Relaxed crystal structures

Ti2O3(SO4) (F222), relaxed in HSE06:
{"group": "F222", "cell": {"a": 5.961, "b": 10.803, "c": 11.086}, "sites": [["S", "4a", 0, 0, 0], ["Ti", "8i", 0.25, 0.0839, 0.25], ["O", "4c", 0.25, 0.25, 0.25], ["O", "8g", 0, 0, 0.2898], ["O", "16k", 0.1415, 0.0801, 0.0754]]}

Ti2O3(SO4) (Cccm), relaxed in HSE06:
{"group": "Cccm", "cell": {"a": 5.962, "b": 11.083, "c": 10.801}, "sites": [["S", "4a", 0, 0, 0.25], ["Ti", "8k", 0.25, 0.25, 0.1662], ["O", "4e", 0.25, 0.25, 0], ["O", "8h", 0, 0.2899, 0.25], ["O", "16m", 0.1415, 0.0754, 0.1699]]}

Ti2O3(SO4) (Fdd2), relaxed in r2SCAN:
{"group": "Fdd2", "cell": {"a": 10.279, "b": 6.309, "c": 22.172}, "sites": [["S", "8a", 0, 0, 0], ["Ti", "16b", 0.1702, 0.0045, 0.1268], ["O", "8a", 0, 0, 0.1481], ["O", "8a", 0, 0, 0.8587], ["O", "8a", 0, 0, 0.3714], ["O", "16b", 0.1174, 0.0098, 0.0377], ["O", "16b", -0.0085, 0.193, 0.9621]]}

Ti2O3(SO4) (P6222), relaxed in HSE06:
{"group": "P6_222", "cell": {"a": 7.309, "c": 8.88}, "sites": [["Ti", "6g", 0.2615, 0, 0], ["S", "3d", 0.5, 0, 0.5], ["O", "3c", 0.5, 0, 0], ["O", "6j", 0.1009, 0.2018, 0.5], ["O", "12k", 0.4468, 0.3155, 0.9286]]}

Ti5O8(SO4)2 (I222), relaxed in HSE06:
{"group": "I222", "cell": {"a": 5.834, "b": 13.724, "c": 9.927}, "sites": [["Ti", "2a", 0, 0, 0], ["Ti", "8k", 0.194, 0.1885, 0.2065], ["S", "4h", 0.5, 0.3146, 0], ["O", "8k", 0.1629, 0.077, 0.1125], ["O", "8k", 0.4631, 0.2245, 0.2804], ["O", "8k", 0.3027, 0.2527, 0.0354], ["O", "8k", 0.569, 0.3747, 0.1157]]}

Ti2O3(SO4) (Pna21), relaxed in HSE06:
{"group": "Pna2_1", "cell": {"a": 10.079, "b": 5.806, "c": 11.026}, "sites": [["Ti", "4a", 0.7926, 0.616, 0], ["Ti", "4a", 0.9699, 0.1121, 0.0024], ["S", "4a", 0.1462, 0.0843, 0.2488], ["O", "4a", 0.8485, 0.9039, 0.0445], ["O", "4a", 0.9237, 0.4197, -0.0095], ["O", "4a", 0.1267, -0.0108, 0.9652], ["O", "4a", 0.0405, 0.1763, 0.1704], ["O", "4a", 0.2528, 0.9824, 0.1755], ["O", "4a", 0.1996, 0.2735, 0.3221], ["O", "4a", 0.0911, 0.9037, 0.3271]]}

Ti2O3(SO4) (C2/m), relaxed in HSE06:
{"group": "C2/m", "cell": {"a": 13.914, "b": 8.251, "c": 5.254, "beta": 115.03}, "sites": [["Ti", "4g", 0, 0.176, 0], ["Ti", "4i", 0.1856, 0, 0.356], ["S", "4i", 0.3625, 0, 0.0601], ["O", "4i", 0.3004, 0, 0.2269], ["O", "4i", 0.2911, 0, 0.7604], ["O", "8j", 0.4287, 0.1452, 0.1322], ["O", "4i", 0.08, 0, -0.0513], ["O", "8j", 0.1136, 0.1729, 0.3634]]}

Ti2O3(SO4) (F222), relaxed in HSE06:
{"group": "F222", "cell": {"a": 10.577, "b": 6.348, "c": 21.188}, "sites": [["Ti", "8g", 0, 0, 0.0844], ["Ti", "8h", 0.25, 0.25, 0.1654], ["S", "8h", 0.25, 0.25, 0.6278], ["O", "4a", 0, 0, 0], ["O", "4c", 0.25, 0.25, 0.25], ["O", "16k", 0.1052, 0.1864, 0.1241], ["O", "16k", 0.142, 0.7938, 0.0864], ["O", "16k", 0.2808, 0.9307, 0.1679]]}
